Relaxed structures from a DFT study of an adatom of O on free-standing monolayer WSe2 (2H) under 2% biaxial compression

They can include metastable forms and reference structures, such as a clean host or a free molecule. Learned potentials proposed many of the starting structures, and made any amorphous part.

A slab (OSe72W36, charge -1, net moment 1 μB), relaxed in HSE06:
109
Lattice="19.3288 0 0 -9.6644 16.7392 0 0 0 19" pbc="T T F"
Se -0.002 1.856 7.013
Se 3.222 1.86 7.014
Se 6.443 1.86 7.013
Se 9.665 1.86 7.013
Se 12.886 1.86 7.014
Se 16.109 1.856 7.014
Se -1.611 4.645 7.013
Se 1.608 4.649 7.013
Se 4.833 4.649 7.013
Se 8.054 4.65 7.014
Se 11.275 4.649 7.013
Se 14.499 4.649 7.013
Se -3.222 7.44 7.013
Se 0 7.44 7.013
Se 3.222 7.44 7.015
Se 6.444 7.44 7.014
Se 9.664 7.44 7.014
Se 12.886 7.44 7.015
Se -4.832 10.229 7.013
Se -1.611 10.23 7.013
Se 1.611 10.229 7.013
Se 4.832 10.232 7.013
Se 8.054 10.229 7.014
Se 11.276 10.232 7.013
Se -6.447 13.022 7.013
Se -3.221 13.019 7.013
Se 0 13.019 7.013
Se 3.226 13.022 7.013
Se 6.446 13.023 7.014
Se 9.661 13.023 7.014
Se -8.058 15.81 7.014
Se -4.834 15.808 7.013
Se -1.611 15.809 7.015
Se 1.613 15.808 7.013
Se 4.836 15.81 7.014
Se 8.054 15.809 6.958
W 3.226 0.005 8.7
W 6.441 0 8.699
W 9.666 0 8.699
W 12.881 0.005 8.7
W -1.611 2.788 8.698
W 1.617 2.791 8.7
W 4.832 2.79 8.699
W 8.054 2.79 8.699
W 11.275 2.79 8.699
W 14.49 2.792 8.7
W -3.219 5.579 8.699
W -0.003 5.58 8.699
W 3.22 5.578 8.699
W 6.443 5.58 8.699
W 9.664 5.58 8.699
W 12.887 5.578 8.699
W -4.832 8.37 8.699
W -1.611 8.371 8.699
W 1.61 8.37 8.699
W 4.833 8.371 8.699
W 8.054 8.369 8.699
W 11.275 8.371 8.699
W -6.442 11.162 8.699
W -3.22 11.159 8.699
W -0.001 11.159 8.699
W 3.221 11.162 8.699
W 6.445 11.153 8.7
W 9.663 11.153 8.7
W -4.834 13.947 8.699
W -1.611 13.949 8.699
W 1.612 13.947 8.699
W -8.055 13.95 8.698
W 4.834 13.95 8.698
W 8.054 13.989 8.698
W 6.477 16.719 8.697
W 9.63 16.72 8.697
Se 0 1.857 10.386
Se 3.222 1.86 10.385
Se 6.442 1.861 10.385
Se 9.665 1.861 10.385
Se 12.885 1.861 10.385
Se 16.107 1.857 10.386
Se -1.611 4.644 10.385
Se 1.608 4.649 10.385
Se 4.832 4.649 10.385
Se 8.054 4.65 10.384
Se 11.275 4.649 10.385
Se 14.499 4.649 10.385
Se -3.221 7.44 10.384
Se 0 7.44 10.384
Se 3.222 7.439 10.382
Se 6.444 7.44 10.385
Se 9.664 7.44 10.385
Se 12.885 7.439 10.382
Se -4.832 10.23 10.384
Se -1.611 10.23 10.384
Se 1.611 10.23 10.384
Se 4.832 10.232 10.386
Se 8.054 10.228 10.385
Se 11.276 10.232 10.386
Se -6.448 13.022 10.385
Se -3.221 13.019 10.384
Se 0 13.019 10.384
Se 3.226 13.022 10.385
Se 6.445 13.02 10.386
Se 9.662 13.02 10.386
Se -8.056 15.811 10.386
Se -4.834 15.808 10.385
Se -1.611 15.81 10.382
Se 1.613 15.807 10.385
Se 4.834 15.811 10.386
Se 8.054 15.81 10.379
O 8.056 15.812 12.042

A slab (OSe72W36, charge -2), relaxed in HSE06:
109
Lattice="19.3288 0 0 -9.6644 16.7392 0 0 0 19" pbc="T T F"
Se 8.054 15.809 6.836
Se 0 1.829 6.998
Se 16.107 1.829 6.998
Se 3.226 1.863 6.97
Se 6.443 1.859 6.968
Se 9.664 1.859 6.969
Se 12.882 1.863 6.97
Se -1.611 4.631 6.973
Se 1.604 4.644 6.968
Se 8.054 4.65 6.969
Se 14.504 4.644 6.968
Se 4.832 4.65 6.969
Se 11.276 4.65 6.969
Se -3.221 7.436 6.971
Se -0.001 7.436 6.971
Se 3.222 7.439 6.971
Se 6.442 7.44 6.968
Se 9.665 7.44 6.968
Se 12.886 7.44 6.971
Se -4.835 10.232 6.971
Se -1.611 10.229 6.969
Se 1.613 10.232 6.971
Se 4.833 10.238 6.967
Se 8.054 10.225 6.969
Se 11.274 10.238 6.968
Se -6.459 13.029 6.972
Se -3.225 13.021 6.971
Se 0.003 13.021 6.971
Se 3.238 13.029 6.972
Se 6.469 13.035 6.996
Se 9.638 13.035 6.997
Se -8.08 15.825 6.998
Se -4.84 15.806 6.968
Se -1.611 15.809 6.971
Se 1.619 15.806 6.967
Se 4.859 15.826 6.998
W 3.241 0.019 8.661
W 12.866 0.019 8.661
W 1.637 2.797 8.662
W 4.835 2.792 8.654
W 8.054 2.789 8.653
W 11.272 2.792 8.654
W 14.47 2.797 8.661
W 17.718 2.785 8.664
W -3.216 5.575 8.657
W -0.005 5.575 8.657
W 3.216 5.577 8.654
W 6.443 5.58 8.653
W 9.665 5.58 8.653
W 12.891 5.577 8.654
W -4.832 8.37 8.654
W -1.611 8.371 8.654
W 1.611 8.37 8.654
W 4.832 8.375 8.653
W 8.054 8.367 8.654
W 11.275 8.375 8.653
W 6.45 11.134 8.661
W 9.657 11.134 8.661
W -6.445 11.167 8.656
W -3.22 11.159 8.654
W -0.001 11.159 8.654
W 3.223 11.167 8.656
W -4.839 13.948 8.656
W -1.611 13.949 8.654
W 1.618 13.948 8.656
W 4.836 13.952 8.663
W 11.271 13.952 8.663
W 8.054 14.084 8.675
W -3.226 16.736 8.654
W 0.005 16.736 8.653
W 6.562 16.671 8.676
W 9.546 16.671 8.676
Se 0.008 1.845 10.341
Se 16.099 1.845 10.341
Se 3.231 1.865 10.347
Se 6.444 1.86 10.339
Se 9.663 1.86 10.339
Se 12.876 1.865 10.347
Se -1.611 4.638 10.346
Se 1.607 4.65 10.347
Se 14.5 4.65 10.347
Se 4.833 4.651 10.339
Se 8.054 4.65 10.336
Se 11.274 4.651 10.339
Se -3.221 7.438 10.339
Se -0.001 7.438 10.338
Se 3.223 7.439 10.335
Se 6.443 7.439 10.339
Se 9.665 7.439 10.339
Se 12.885 7.439 10.335
Se -4.833 10.231 10.338
Se -1.611 10.23 10.338
Se 1.612 10.231 10.338
Se 4.831 10.233 10.346
Se 8.054 10.219 10.346
Se 11.277 10.233 10.346
Se -6.453 13.025 10.346
Se -3.223 13.02 10.338
Se 0.002 13.019 10.338
Se 3.232 13.026 10.346
Se 6.46 13.02 10.34
Se 9.648 13.02 10.34
Se -8.062 15.824 10.341
Se -4.834 15.806 10.346
Se -1.611 15.81 10.335
Se 1.613 15.806 10.346
Se 4.841 15.824 10.34
Se 8.054 15.806 10.488
O 8.055 15.793 12.164

A slab (OSe72W36), relaxed in rev-vdW-DF2:
109
Lattice="19.4298 0 0 -9.7149 16.8267 0 0 0 19" pbc="T T F"
Se 0.004 1.89 7.025
Se 16.187 1.89 7.025
Se 1.622 4.68 7.049
Se 14.569 4.68 7.049
Se 4.854 10.278 7.049
Se 11.338 10.278 7.05
Se 6.461 13.074 7.026
Se 9.73 13.074 7.026
Se -8.076 15.886 7.025
Se -4.851 15.892 7.049
Se 1.613 15.891 7.049
Se 4.838 15.886 7.026
Se 3.24 1.871 7.052
Se 6.478 1.87 7.051
Se 9.714 1.87 7.051
Se 12.952 1.87 7.052
Se -1.619 4.679 7.052
Se 4.859 4.675 7.051
Se 8.096 4.674 7.054
Se 11.333 4.675 7.052
Se -3.238 7.481 7.052
Se 0 7.481 7.052
Se 3.238 7.479 7.054
Se 6.477 7.478 7.052
Se 9.715 7.478 7.052
Se 12.954 7.479 7.054
Se -4.855 10.282 7.052
Se -1.619 10.283 7.055
Se 1.617 10.282 7.052
Se 8.096 10.282 7.053
Se -6.472 13.085 7.052
Se -3.236 13.086 7.052
Se -0.002 13.086 7.052
Se 3.234 13.085 7.053
Se -1.619 15.891 7.053
Se 8.095 15.892 7.08
W 0.054 0.032 8.732
W 16.137 0.032 8.733
W 17.81 2.798 8.747
W 4.863 14.026 8.747
W 8.096 13.96 8.734
W 11.328 14.026 8.747
W 6.477 0.001 8.758
W 9.714 0.001 8.758
W 1.612 2.809 8.751
W 4.859 2.806 8.756
W 8.096 2.804 8.758
W 11.332 2.806 8.757
W 14.579 2.809 8.752
W -3.242 5.612 8.757
W 0.003 5.612 8.757
W 3.24 5.609 8.758
W 6.476 5.609 8.759
W 9.715 5.609 8.759
W 12.952 5.609 8.759
W -4.856 8.414 8.76
W -1.619 8.413 8.76
W 1.618 8.414 8.759
W 4.858 8.413 8.758
W 8.096 8.412 8.757
W 11.334 8.413 8.759
W -6.476 11.214 8.757
W -3.239 11.218 8.76
W 0.001 11.218 8.76
W 3.238 11.214 8.757
W 6.469 11.222 8.752
W 9.723 11.222 8.752
W -4.854 14.024 8.756
W -1.619 14.021 8.759
W 1.615 14.024 8.757
W -6.476 16.819 8.751
W 3.237 16.818 8.752
Se 8.096 15.893 10.306
Se 0 1.873 10.464
Se 3.236 1.868 10.455
Se 6.476 1.87 10.464
Se 9.715 1.87 10.465
Se 12.956 1.868 10.456
Se 16.191 1.873 10.464
Se -1.619 4.67 10.455
Se 1.62 4.674 10.463
Se 4.857 4.673 10.464
Se 8.096 4.674 10.464
Se 11.334 4.673 10.465
Se 14.572 4.674 10.463
Se -3.238 7.478 10.466
Se 0 7.478 10.466
Se 3.239 7.478 10.464
Se 6.477 7.479 10.465
Se 9.714 7.479 10.465
Se 12.953 7.479 10.465
Se -4.858 10.284 10.466
Se -1.619 10.283 10.465
Se 1.62 10.283 10.466
Se 4.858 10.283 10.463
Se 8.096 10.287 10.456
Se 11.334 10.283 10.464
Se -6.481 13.09 10.455
Se -3.239 13.088 10.466
Se 0.001 13.088 10.466
Se 3.242 13.09 10.456
Se 6.474 13.086 10.464
Se 9.718 13.087 10.464
Se -8.093 15.891 10.464
Se -4.858 15.893 10.463
Se -1.619 15.892 10.464
Se 1.619 15.892 10.463
Se 4.854 15.89 10.464
O 8.098 15.895 11.975

A slab (OSe72W36, charge -1, net moment 1 μB), relaxed in rev-vdW-DF2:
109
Lattice="19.4298 0 0 -9.7149 16.8267 0 0 0 19" pbc="T T F"
Se 8.096 15.892 6.949
Se 0 1.873 6.979
Se 3.239 1.871 6.99
Se 6.477 1.872 6.989
Se 9.714 1.872 6.989
Se 12.952 1.871 6.989
Se 16.192 1.873 6.979
Se -1.619 4.671 6.99
Se 1.618 4.676 6.991
Se 4.859 4.674 6.99
Se 8.096 4.674 6.989
Se 11.332 4.674 6.99
Se 14.574 4.676 6.991
Se -3.238 7.481 6.99
Se 0 7.481 6.99
Se 3.237 7.479 6.991
Se 6.478 7.477 6.989
Se 9.714 7.477 6.989
Se 12.954 7.479 6.991
Se -4.855 10.281 6.989
Se -1.619 10.282 6.987
Se 1.617 10.281 6.989
Se 4.855 10.283 6.988
Se 8.096 10.281 6.988
Se 11.337 10.283 6.988
Se -6.479 13.089 6.987
Se -3.236 13.086 6.988
Se -0.003 13.086 6.988
Se 3.24 13.089 6.987
Se 6.474 13.086 6.978
Se 9.717 13.086 6.978
Se -8.094 15.891 6.978
Se -4.857 15.89 6.989
Se -1.619 15.891 6.99
Se 1.618 15.89 6.989
Se 4.855 15.891 6.978
W 3.24 0.002 8.693
W 6.477 0 8.695
W 9.715 0 8.695
W 12.952 0.002 8.693
W 1.621 2.805 8.695
W 4.858 2.805 8.696
W 8.096 2.808 8.697
W 11.333 2.805 8.696
W 14.57 2.805 8.695
W 17.81 2.799 8.691
W -3.235 5.61 8.696
W -0.003 5.61 8.696
W 3.239 5.609 8.697
W 6.479 5.608 8.697
W 9.712 5.608 8.697
W 12.953 5.609 8.697
W -4.857 8.414 8.697
W -1.619 8.418 8.697
W 1.618 8.414 8.697
W 4.858 8.413 8.695
W 8.096 8.412 8.695
W 11.334 8.413 8.695
W -6.474 11.221 8.694
W -3.235 11.216 8.695
W -0.004 11.216 8.695
W 3.236 11.221 8.694
W 6.477 11.215 8.692
W 9.715 11.214 8.692
W -4.858 14.019 8.694
W -1.619 14.021 8.695
W 1.62 14.019 8.694
W 4.861 14.025 8.688
W 8.096 14.036 8.682
W 11.33 14.025 8.688
W 6.489 16.82 8.683
W 9.703 16.82 8.683
Se -0.001 1.866 10.402
Se 3.238 1.869 10.399
Se 6.476 1.871 10.404
Se 9.716 1.871 10.404
Se 12.954 1.869 10.399
Se 16.192 1.866 10.401
Se -1.619 4.666 10.4
Se 1.617 4.673 10.402
Se 4.858 4.673 10.404
Se 8.096 4.674 10.405
Se 11.333 4.673 10.404
Se 14.574 4.673 10.401
Se -3.238 7.48 10.404
Se 0 7.48 10.404
Se 3.238 7.479 10.401
Se 6.478 7.479 10.404
Se 9.713 7.479 10.404
Se 12.953 7.479 10.401
Se -4.857 10.284 10.402
Se -1.619 10.284 10.404
Se 1.618 10.284 10.402
Se 4.857 10.286 10.399
Se 8.096 10.284 10.398
Se 11.335 10.286 10.4
Se -6.484 13.092 10.398
Se -3.238 13.087 10.402
Se 0 13.087 10.402
Se 3.245 13.092 10.398
Se 6.478 13.089 10.399
Se 9.714 13.089 10.399
Se -8.099 15.892 10.4
Se -4.86 15.89 10.399
Se -1.619 15.892 10.4
Se 1.621 15.89 10.399
Se 4.86 15.892 10.4
Se 8.096 15.892 10.36
O 8.096 15.89 12.051

A slab (OSe72W36, charge -2), relaxed in rev-vdW-DF2:
109
Lattice="19.4298 0 0 -9.7149 16.8267 0 0 0 19" pbc="T T F"
Se 8.096 15.892 6.809
Se 0 1.845 6.949
Se 16.192 1.845 6.949
Se 3.24 1.871 6.93
Se 6.476 1.871 6.928
Se 9.716 1.871 6.928
Se 12.952 1.871 6.93
Se -1.619 4.659 6.929
Se 1.612 4.672 6.925
Se 4.858 4.673 6.928
Se 8.096 4.674 6.928
Se 11.334 4.673 6.928
Se 14.579 4.672 6.925
Se -3.238 7.477 6.929
Se 0 7.477 6.929
Se 3.239 7.479 6.931
Se 6.478 7.479 6.928
Se 9.714 7.479 6.928
Se 12.953 7.479 6.931
Se -4.858 10.284 6.929
Se -1.619 10.283 6.925
Se 1.62 10.284 6.929
Se 4.856 10.29 6.926
Se 8.096 10.281 6.931
Se 11.336 10.29 6.926
Se -6.49 13.095 6.93
Se -3.24 13.088 6.929
Se 0.002 13.088 6.929
Se 3.252 13.095 6.93
Se 9.694 13.1 6.95
Se -8.117 15.904 6.949
Se -4.863 15.887 6.926
Se -1.619 15.892 6.932
Se 1.625 15.887 6.926
Se 4.879 15.904 6.949
Se 6.498 13.1 6.95
W 3.255 0.012 8.64
W 12.937 0.012 8.64
W 1.637 2.813 8.639
W 4.859 2.805 8.635
W 8.096 2.806 8.634
W 11.333 2.805 8.635
W 14.554 2.813 8.639
W 17.811 2.799 8.639
W -3.233 5.606 8.635
W -0.005 5.606 8.635
W 3.234 5.605 8.633
W 6.478 5.608 8.634
W 9.714 5.608 8.634
W 12.958 5.605 8.633
W -4.856 8.414 8.634
W -1.619 8.417 8.633
W 1.618 8.414 8.634
W 4.859 8.419 8.634
W 8.096 8.411 8.635
W 11.333 8.419 8.634
W -6.477 11.224 8.636
W -3.235 11.216 8.634
W -0.003 11.216 8.634
W 3.239 11.224 8.636
W 6.478 11.197 8.64
W 9.713 11.197 8.64
W -4.863 14.019 8.636
W -1.619 14.021 8.634
W 1.625 14.019 8.636
W 4.862 14.025 8.64
W 11.33 14.025 8.64
W 8.096 14.139 8.648
W -3.244 16.825 8.634
W 0.006 16.825 8.634
W 6.577 16.769 8.647
W 9.614 16.768 8.648
Se 0.005 1.856 10.34
Se 3.243 1.872 10.344
Se 6.477 1.871 10.342
Se 9.715 1.871 10.342
Se 12.949 1.872 10.344
Se 16.187 1.857 10.34
Se -1.619 4.662 10.345
Se 1.614 4.675 10.347
Se 4.859 4.673 10.342
Se 8.096 4.674 10.341
Se 11.333 4.673 10.342
Se 14.577 4.675 10.346
Se -3.237 7.478 10.339
Se -0.001 7.478 10.339
Se 3.239 7.478 10.335
Se 6.478 7.478 10.342
Se 9.714 7.478 10.342
Se 12.952 7.478 10.335
Se -4.857 10.284 10.34
Se -1.619 10.283 10.34
Se 1.619 10.284 10.34
Se 4.854 10.287 10.347
Se 8.096 10.278 10.345
Se 11.338 10.287 10.347
Se -6.487 13.094 10.345
Se -3.239 13.087 10.34
Se 0.001 13.087 10.34
Se 3.249 13.094 10.345
Se 6.491 13.09 10.34
Se 9.701 13.09 10.34
Se -8.105 15.903 10.34
Se -4.859 15.887 10.347
Se -1.619 15.893 10.335
Se 1.621 15.887 10.347
Se 4.867 15.903 10.34
Se 8.096 15.893 10.474
O 8.095 15.896 12.191
